Relaxed point defects in AlScZr2 (P4/mmm)

Each is one defect in a periodic cell, named by the atoms that it adds and removes. Nearby atoms may have rearranged, and its site needn't be the most stable one. Unless it was free, the lattice is the bulk crystal's, which may come from another functional.

One Sc vacancy (Al12Sc11Zr24), relaxed in r2SCAN:
47
Lattice="-8.7545 4.3773 -4.3806 8.7545 4.3773 -4.3806 -4.3773 -8.7545 -4.3806" pbc="T T T"
Zr -2.197 0.036 -11.049
Zr -8.783 -2.201 -10.843
Sc -6.513 -2.189 -8.761
Sc -2.189 -2.189 -8.761
Sc 2.135 -2.188 -8.762
Al -4.355 0.019 -8.8
Al -0.023 0.019 -8.803
Sc -2.197 2.202 -8.806
Al -0.026 4.36 -8.803
Sc -2.23 6.522 -8.758
Al -0.049 8.7 -8.756
Al -4.354 -4.396 -8.72
Al -0.023 -4.396 -8.723
Zr -8.802 -2.178 -6.69
Zr 4.406 -2.176 -6.679
Zr -6.566 -4.377 -6.571
Zr 2.189 -4.377 -6.571
Zr -4.354 -2.185 -6.564
Zr -0.011 -2.18 -6.562
Zr -6.569 -0.001 -6.599
Zr -2.176 0.021 -6.584
Zr 2.189 0.011 -6.593
Zr -4.369 2.198 -6.555
Zr 0 2.189 -6.571
Zr 4.369 2.179 -6.587
Zr 2.176 4.356 -6.558
Zr 0.011 6.557 -6.58
Zr 4.354 6.563 -6.578
Zr -4.33 -6.576 -6.452
Zr -2.18 -4.413 -6.474
Zr -6.55 4.407 -6.463
Zr -2.189 4.366 -6.549
Al -4.428 -4.326 -4.387
Al 0.049 -4.323 -4.386
Sc -6.609 -2.161 -4.418
Sc -2.182 -2.135 -4.377
Sc 2.23 -2.144 -4.384
Al -4.377 0 -4.381
Al 4.377 0 -4.381
Sc -6.572 2.135 -4.385
Al -4.326 4.326 -4.374
Al 0.026 0.017 -4.339
Sc -2.145 2.161 -4.343
Sc 2.197 2.175 -4.336
Zr -2.205 -4.407 -2.298
Zr 0 -2.189 -2.19
Zr -2.186 0.001 -2.162

One Zr vacancy (Al12Sc12Zr23), relaxed in r2SCAN:
47
Lattice="-8.7545 4.3773 -4.3806 8.7545 4.3773 -4.3806 -4.3773 -8.7545 -4.3806" pbc="T T T"
Zr 0.006 -2.177 -10.924
Zr -8.759 -2.144 -10.891
Zr -6.507 -0.014 -10.946
Zr -2.227 -0.019 -10.939
Sc -6.566 -2.196 -8.759
Sc -2.188 -2.192 -8.764
Al 0 0 -8.761
Sc -6.447 2.197 -8.848
Sc -2.308 2.194 -8.845
Sc 2.188 2.192 -8.758
Al -0.031 4.364 -8.793
Al -8.784 -4.365 -8.734
Al 0.031 -4.364 -8.73
Sc 2.308 -2.194 -8.678
Al -4.377 -0.063 -8.731
Zr -8.778 -2.183 -6.576
Zr -4.377 -2.189 -6.571
Zr 0.023 -2.194 -6.566
Zr -6.547 0.015 -6.596
Zr -2.198 0.016 -6.603
Zr 2.227 0.019 -6.583
Zr 6.507 0.014 -6.577
Zr -0.006 2.177 -6.598
Zr 4.383 2.253 -6.574
Zr -2.222 4.366 -6.59
Zr 2.189 4.377 -6.571
Zr -0.006 6.501 -6.568
Zr -6.556 -4.393 -6.539
Zr -2.207 -4.393 -6.545
Zr -4.383 2.197 -6.512
Al 0 -4.377 -4.381
Al -4.378 -4.315 -4.411
Sc -2.189 -2.181 -4.383
Al -4.37 0.009 -4.381
Al 0.029 -0.013 -4.408
Sc -6.566 2.189 -4.365
Sc -2.189 2.189 -4.381
Sc 2.189 2.188 -4.396
Sc 6.566 2.189 -4.381
Al -8.746 4.295 -4.428
Al -0.007 4.368 -4.38
Sc -2.307 -6.575 -4.293
Al 4.369 0.083 -4.333
Zr 0.005 -2.233 -2.251
Zr -2.155 0.011 -2.172
Zr 2.189 0 -2.19
Zr 0.005 2.18 -2.249

One Al vacancy (Al11Sc12Zr24), relaxed in r2SCAN:
47
Lattice="-8.7545 4.3773 -4.3806 8.7545 4.3773 -4.3806 -4.3773 -8.7545 -4.3806" pbc="T T T"
Zr -4.378 -2.22 -10.889
Zr -6.595 -0.006 -10.889
Zr -2.154 -0.003 -10.884
Zr -4.373 2.212 -10.895
Al -8.782 -4.377 -8.76
Sc -10.946 -2.196 -8.759
Sc 2.195 -2.198 -8.762
Al -8.76 -0.005 -8.758
Al -4.378 -0.001 -8.766
Al 0.007 -0.01 -8.757
Al -0.001 4.408 -8.76
Sc -6.572 -2.197 -8.745
Sc -2.184 -2.196 -8.748
Sc -2.177 2.192 -8.749
Zr -6.56 -4.388 -6.574
Zr -2.199 -4.388 -6.579
Zr -8.761 -2.2 -6.553
Zr -4.381 -2.187 -6.563
Zr 0.007 -2.193 -6.567
Zr -6.57 0.009 -6.569
Zr -2.189 0 -6.571
Zr 2.193 -0.009 -6.573
Zr -4.384 2.193 -6.575
Zr 0.004 2.187 -6.578
Zr 4.383 2.2 -6.589
Zr -2.178 4.388 -6.563
Zr 2.183 4.388 -6.568
Al -4.376 -4.408 -4.381
Sc -6.566 -2.189 -4.381
Sc -2.2 -2.192 -4.393
Sc 2.189 -2.189 -4.381
Al -4.384 0.01 -4.385
Al 0.001 0.001 -4.376
Al 4.383 0.005 -4.384
Sc -6.573 2.198 -4.38
Sc -2.193 2.196 -4.394
Sc 2.195 2.197 -4.397
Sc 6.569 2.196 -4.382
Al 0 4.377 -4.381
Al 4.404 4.377 -4.382
Zr -2.223 0.003 -2.257
Zr 2.217 0.006 -2.252
Zr 0.001 2.22 -2.253
Zr -2.189 -4.377 -2.19
Zr -0.005 -2.212 -2.247
Zr -4.377 2.189 -2.19
Zr 4.377 2.189 -2.19
